Relaxed surfaces of La4CuGaAs2F2 (P63/mmc)

Miller indices refer to the conventional cell with roughly a = 4.3 Å, c = 29.1 Å. A slab's termination, or an adsorbate's site, needn't be the most stable one. Unless it was free, the lattice is the bulk crystal's, which may come from another functional.

A (0001) slab with CuGaLa2 beyond the crystal's formula (4 As, 3 Cu, 4 F, 3 Ga and 10 La atoms), relaxed in PBEsol:
24
Lattice="4.2347 0 0 -2.1173 3.6673 0 0 0 49.1024" pbc="T T F"
La 2.117 1.222 8.065
Ga 0 2.445 9.786
Cu 0 0 9.94
La 2.117 1.222 11.944
As 0 0 13.778
La 0 2.445 15.451
F 2.117 1.222 16.488
F 0 2.445 17.935
La 2.117 1.222 18.957
As 0 0 20.63
La 0 2.445 22.505
Cu 0 0 24.551
Ga 2.117 1.222 24.551
La 0 2.445 26.597
As 0 0 28.473
La 2.117 1.222 30.145
F 0 2.445 31.167
F 2.117 1.222 32.615
La 0 2.445 33.651
As 0 0 35.324
La 2.117 1.222 37.158
Cu 0 0 39.163
Ga 0 2.445 39.316
La 2.117 1.222 41.038

A (0001) slab with As2CuGaLa4 beyond the crystal's formula (6 As, 3 Cu, 4 F, 3 Ga and 12 La atoms), relaxed in PBEsol:
28
Lattice="4.2347 0 0 -2.1173 3.6673 0 0 0 56.1802" pbc="T T F"
La 2.117 1.222 7.913
As 0 0 9.504
La 0 2.445 11.328
Cu 0 0 13.379
Ga 2.117 1.222 13.423
La 0 2.445 15.448
As 0 0 17.329
La 2.117 1.222 18.992
F 0 2.445 20.029
F 2.117 1.222 21.473
La 0 2.445 22.501
As 0 0 24.17
La 2.117 1.222 26.045
Cu 0 0 28.09
Ga 0 2.445 28.09
La 2.117 1.222 30.135
As 0 0 32.01
La 0 2.445 33.679
F 2.117 1.222 34.707
F 0 2.445 36.151
La 2.117 1.222 37.188
As 0 0 38.851
La 0 2.445 40.733
Cu 0 0 42.801
Ga 2.117 1.222 42.757
La 0 2.445 44.853
As 0 0 46.676
La 2.117 1.222 48.267

A (0001) slab (4 As, 2 Cu, 4 F, 2 Ga and 8 La atoms), relaxed in PBEsol:
20
Lattice="4.2347 0 0 -2.1173 3.6673 0 0 0 43.5626" pbc="T T F"
F 0 2.445 7.914
La 2.117 1.222 8.86
As 0 0 10.52
La 0 2.445 12.396
Cu 0 0 14.441
Ga 2.117 1.222 14.435
La 0 2.445 16.484
As 0 0 18.359
La 2.117 1.222 20.027
F 0 2.445 21.057
F 2.117 1.222 22.506
La 0 2.445 23.536
As 0 0 25.204
La 2.117 1.222 27.079
Cu 0 0 29.122
Ga 0 2.445 29.127
La 2.117 1.222 31.167
As 0 0 33.043
La 0 2.445 34.702
F 2.117 1.222 35.649

A (0001) slab with F2 beyond the crystal's formula (8 As, 4 Cu, 10 F, 4 Ga and 16 La atoms), relaxed in PBEsol:
42
Lattice="4.2347 0 0 0 7.3347 0 0 0 46.4488" pbc="T T F"
F 2.117 3.815 9.076
F 2.117 6.451 9.302
F 0 2.24 9.384
La 0 4.78 10.04
La 2.117 1.341 10.131
As 0 7.3 11.903
As 2.117 3.688 12.074
La 2.117 6.144 13.736
La 0 2.419 13.768
Ga 2.117 1.215 15.904
Cu 2.117 3.665 15.854
Ga 0 4.893 15.874
Cu 0 7.332 15.866
La 0 2.448 17.914
La 2.117 6.105 17.919
As 2.117 3.665 19.807
As 0 7.332 19.803
La 2.117 1.219 21.467
La 0 4.888 21.47
F 0 2.443 22.503
F 2.117 6.113 22.505
F 2.117 1.221 23.944
F 0 4.891 23.946
La 0 2.447 24.979
La 2.117 6.115 24.982
As 0 0.002 26.646
As 2.117 3.669 26.642
La 2.117 1.23 28.53
La 0 4.887 28.535
Ga 2.117 6.119 30.544
Cu 0 0.002 30.583
Ga 0 2.441 30.575
Cu 2.117 3.67 30.595
La 2.117 1.191 32.713
La 0 4.915 32.681
As 2.117 3.646 34.375
As 0 0.035 34.546
La 2.117 5.994 36.318
La 0 2.555 36.408
F 2.117 0.884 37.147
F 0 5.095 37.064
F 2.117 3.519 37.373

A (0001) slab with As2F2La4 beyond the crystal's formula (6 As, 2 Cu, 6 F, 2 Ga and 12 La atoms), relaxed in PBEsol:
28
Lattice="4.2347 0 0 -2.1173 3.6673 0 0 0 55.5919" pbc="T T F"
La 0 2.445 7.953
As 0 0 9.656
La 2.117 1.222 11.346
F 0 2.445 12.413
F 2.117 1.222 13.845
La 0 2.445 14.853
As 0 0 16.533
La 2.117 1.222 18.408
Cu 0 0 20.458
Ga 0 2.445 20.451
La 2.117 1.222 22.499
As 0 0 24.375
La 0 2.445 26.042
F 2.117 1.222 27.074
F 0 2.445 28.518
La 2.117 1.222 29.55
As 0 0 31.217
La 0 2.445 33.093
Cu 0 0 35.133
Ga 2.117 1.222 35.14
La 0 2.445 37.184
As 0 0 39.059
La 2.117 1.222 40.739
F 0 2.445 41.747
F 2.117 1.222 43.179
La 0 2.445 44.246
As 0 0 45.936
La 2.117 1.222 47.639

A (0001) slab with F4La2 beyond the crystal's formula (8 As, 4 Cu, 12 F, 4 Ga and 18 La atoms), relaxed in PBEsol:
46
Lattice="4.2347 0 0 0 7.3347 0 0 0 48.5141" pbc="T T F"
F 0 5.981 7.267
La 2.117 6.245 8.201
F 2.117 1.037 8.74
F 2.117 4.543 9.692
F 0 2.474 10.478
La 2.117 1.362 11.173
La 0 4.743 11.339
As 0 7.319 12.916
As 2.117 3.662 13.096
La 2.117 6.155 14.768
La 0 2.385 14.858
Cu 2.117 3.669 16.88
Ga 0 4.89 16.892
Cu 0 7.328 16.913
Ga 2.117 1.219 16.951
La 2.117 6.107 18.943
La 0 2.45 18.966
As 2.117 3.671 20.842
As 0 7.333 20.833
La 2.117 1.219 22.499
La 0 4.894 22.504
F 0 2.445 23.536
F 2.117 6.113 23.537
F 2.117 1.222 24.977
F 0 4.89 24.978
La 0 2.44 26.01
La 2.117 6.115 26.015
As 0 0.001 27.681
As 2.117 3.663 27.672
La 0 4.885 29.549
La 2.117 1.227 29.571
Cu 0 0.007 31.601
Ga 0 2.444 31.622
Cu 2.117 3.666 31.634
Ga 2.117 6.116 31.563
La 2.117 1.179 33.747
La 0 4.95 33.656
As 2.117 3.672 35.418
As 0 0.016 35.598
La 0 2.591 37.175
La 2.117 5.973 37.341
F 0 4.861 38.036
F 2.117 2.791 38.822
F 2.117 6.297 39.774
La 2.117 1.089 40.313
F 0 1.354 41.248
